Relaxed crystal structures

Mg3ScAlN4 (R-3m), relaxed in r2SCAN:
{"group": "R-3m", "cell": {"a": 3.313, "c": 66.346}, "sites": [["Mg", "6c", 0, 0, 0.1327], ["Mg", "6c", 0, 0, 0.2328], ["Mg", "6c", 0, 0, 0.2993], ["Sc", "3a", 0, 0, 0], ["Sc", "3b", 0, 0, 0.5], ["Al", "6c", 0, 0, 0.0725], ["N", "6c", 0, 0, 0.1016], ["N", "6c", 0, 0, 0.186], ["N", "6c", 0, 0, 0.2675], ["N", "6c", 0, 0, 0.3527]]}

Mg3ScAlN4 (P2/m), relaxed in r2SCAN:
{"group": "P2/m", "cell": {"a": 5.775, "b": 3.286, "c": 11.05, "beta": 89.94}, "sites": [["Sc", "1a", 0, 0, 0], ["Sc", "1e", 0.5, 0.5, 0], ["N", "2m", 0.3342, 0, 0.1136], ["N", "2n", 0.8349, 0.5, 0.119], ["Mg", "2m", 0.6616, 0, 0.2056], ["Mg", "2n", 0.1724, 0.5, 0.2026], ["N", "2m", 0.6496, 0, 0.395], ["N", "2n", 0.1868, 0.5, 0.3887], ["Al", "2m", 0.3349, 0, 0.4227], ["Mg", "2n", 0.8394, 0.5, 0.4072]]}

Mg3ScAlN4 (Pnnm), relaxed in r2SCAN:
{"group": "Pnnm", "cell": {"a": 11.512, "b": 5.482, "c": 6.866}, "sites": [["Sc", "2a", 0, 0, 0], ["Sc", "2b", 0, 0, 0.5], ["Al", "4g", 0.8181, 0.338, 0], ["Mg", "4g", 0.8083, 0.3246, 0.5], ["Mg", "8h", 0.0908, 0.3613, 0.2544], ["N", "8h", 0.9175, 0.2365, 0.2396], ["N", "4g", 0.1546, 0.3184, 0], ["N", "4g", 0.1653, 0.2691, 0.5]]}

Mg3ScAlN4 (P63mc), relaxed in r2SCAN:
{"group": "P6_3mc", "cell": {"a": 3.271, "c": 23.941}, "sites": [["N", "2a", 0, 0, 0], ["Sc", "2b", "1/3", "2/3", 0.0558], ["N", "2b", "2/3", "1/3", 0.1117], ["Mg", "2b", "1/3", "2/3", 0.161], ["N", "2b", "1/3", "2/3", 0.2466], ["Al", "2b", "2/3", "1/3", 0.2674], ["Mg", "2b", "1/3", "2/3", 0.3454], ["N", "2b", "2/3", "1/3", 0.3475], ["Mg", "2b", "1/3", "2/3", 0.4613]]}

Mg3ScAlN4 (P63mc), relaxed in r2SCAN:
{"group": "P6_3mc", "cell": {"a": 3.299, "c": 21.738}, "sites": [["N", "2a", 0, 0, 0], ["Sc", "2b", "1/3", "2/3", 0.0575], ["N", "2b", "2/3", "1/3", 0.1184], ["Mg", "2a", 0, 0, 0.1611], ["N", "2a", 0, 0, 0.2583], ["Al", "2b", "2/3", "1/3", 0.2768], ["Mg", "2a", 0, 0, 0.3606], ["N", "2b", "2/3", "1/3", 0.3689], ["Mg", "2b", "1/3", "2/3", 0.453]]}

Mg3ScAlN4 (P21/c), relaxed in r2SCAN:
{"group": "P2_1/a", "cell": {"a": 5.707, "b": 6.655, "c": 11.043, "beta": 90.02}, "sites": [["Sc", "4e", 0.7498, 0.1246, -0.0016], ["N", "4e", 0.0823, 0.126, 0.1122], ["N", "4e", 0.0822, 0.6231, 0.1207], ["Mg", "4e", 0.4112, 0.1316, 0.2029], ["Mg", "4e", 0.421, 0.6198, 0.2054], ["N", "4e", 0.3988, 0.1437, 0.3896], ["N", "4e", 0.4326, 0.6109, 0.3938], ["Al", "4e", 0.0797, 0.1314, 0.4246], ["Mg", "4e", 0.0813, 0.616, 0.4047]]}

Mg3ScAlN4 (P21/c), relaxed in r2SCAN:
{"group": "P2_1/a", "cell": {"a": 5.691, "b": 6.641, "c": 11.315, "beta": 99.6}, "sites": [["Sc", "4e", 0.7509, 0.1253, -0.0037], ["N", "4e", 0.1227, 0.1233, 0.1138], ["N", "4e", 0.1179, 0.6264, 0.1165], ["Mg", "4e", 0.4885, 0.1308, 0.2015], ["Mg", "4e", 0.4777, 0.6197, 0.2046], ["N", "4e", 0.5637, 0.1432, 0.3891], ["N", "4e", 0.5329, 0.6113, 0.3942], ["Al", "4e", 0.8953, 0.1311, 0.4247], ["Mg", "4e", 0.8884, 0.6162, 0.4083]]}

Mg3ScAlN4 (P21/c), relaxed in r2SCAN:
{"group": "P2_1/a", "cell": {"a": 5.704, "b": 6.65, "c": 22.108, "beta": 89.98}, "sites": [["N", "4e", 0.7497, 0.125, -0.0004], ["Sc", "4e", 0.4164, 0.1251, 0.0573], ["Sc", "4e", 0.4175, 0.6245, 0.0584], ["N", "4e", 0.0849, 0.1251, 0.1141], ["N", "4e", 0.0848, 0.6239, 0.1179], ["Mg", "4e", 0.7558, 0.1312, 0.1592], ["Mg", "4e", 0.7461, 0.6202, 0.1605], ["N", "4e", 0.7682, 0.1436, 0.2525], ["N", "4e", 0.7346, 0.6112, 0.2546], ["Al", "4e", 0.0872, 0.1316, 0.2701], ["Mg", "4e", 0.0858, 0.6155, 0.26], ["Al", "4e", 0.2465, 0.8682, 0.345], ["Mg", "4e", 0.2479, 0.3846, 0.3561], ["N", "4e", 0.5647, 0.8554, 0.3634], ["N", "4e", 0.5999, 0.3894, 0.3604], ["Mg", "4e", 0.5756, 0.8662, 0.4569], ["Mg", "4e", 0.5912, 0.3829, 0.454], ["N", "4e", 0.7514, 0.124, 0.4952]]}

Mg3ScAlN4 (Pna21), relaxed in r2SCAN:
{"group": "Pna2_1", "cell": {"a": 5.857, "b": 6.846, "c": 22.223}, "sites": [["N", "4a", 0.7519, 0.1248, 0], ["N", "4a", 0.7509, 0.6245, 0.0039], ["Mg", "4a", 0.4256, 0.1312, 0.044], ["Mg", "4a", 0.4106, 0.6204, 0.0446], ["N", "4a", 0.4355, 0.1442, 0.1371], ["N", "4a", 0.4003, 0.6098, 0.138], ["Al", "4a", 0.7552, 0.1312, 0.1522], ["Mg", "4a", 0.7513, 0.6166, 0.1419], ["Al", "4a", 0.9125, 0.8685, 0.2266], ["Mg", "4a", 0.9153, 0.3843, 0.2367], ["N", "4a", 0.2313, 0.8548, 0.2433], ["N", "4a", 0.2673, 0.3903, 0.2416], ["Sc", "4a", 0.2446, 0.8694, 0.3407], ["Sc", "4a", 0.2557, 0.3786, 0.338], ["N", "4a", 0.4166, 0.1233, 0.3615], ["N", "4a", 0.4135, 0.6244, 0.3672], ["Mg", "4a", 0.4186, 0.1248, 0.4559], ["Mg", "4a", 0.4132, 0.6235, 0.4578]]}

Mg3ScAlN4 (C2/c), relaxed in r2SCAN:
{"group": "A2/a", "cell": {"a": 5.709, "b": 6.653, "c": 22.092, "beta": 89.99}, "sites": [["Sc", "4e", 0.25, 0.1257, 0], ["Sc", "4e", 0.25, 0.6262, 0], ["N", "8f", 0.0819, 0.8742, 0.0565], ["N", "8f", 0.0829, 0.3743, 0.0599], ["Mg", "8f", 0.4111, 0.8807, 0.1014], ["Mg", "8f", 0.4214, 0.371, 0.1027], ["N", "8f", 0.3989, 0.8935, 0.1948], ["N", "8f", 0.4325, 0.3611, 0.197], ["Al", "8f", 0.0796, 0.8813, 0.2121], ["Mg", "8f", 0.0816, 0.366, 0.2026]]}

Mg3ScAlN4 (C2/c), relaxed in r2SCAN:
{"group": "A2/a", "cell": {"a": 5.705, "b": 6.648, "c": 44.253, "beta": 90}, "sites": [["N", "8f", 0.7497, 0.875, 0.2502], ["Sc", "8f", 0.4165, 0.8751, 0.2214], ["Sc", "8f", 0.4176, 0.3746, 0.2208], ["N", "8f", 0.0849, 0.8751, 0.193], ["N", "8f", 0.0849, 0.374, 0.1911], ["Mg", "8f", 0.7557, 0.8809, 0.1705], ["Mg", "8f", 0.7464, 0.3703, 0.1698], ["N", "8f", 0.7685, 0.8936, 0.1239], ["N", "8f", 0.7349, 0.3609, 0.1228], ["Al", "8f", 0.0877, 0.8812, 0.1152], ["Mg", "8f", 0.0859, 0.3663, 0.1199], ["Al", "8f", 0.2472, 0.619, 0.0773], ["Mg", "8f", 0.249, 0.1337, 0.0729], ["N", "8f", 0.567, 0.6071, 0.0688], ["N", "8f", 0.5995, 0.1386, 0.0697], ["Mg", "8f", 0.5795, 0.62, 0.0222], ["Mg", "8f", 0.5872, 0.129, 0.0224], ["N", "4e", 0.25, 0.1263, 0], ["N", "4e", 0.25, 0.6246, 0]]}
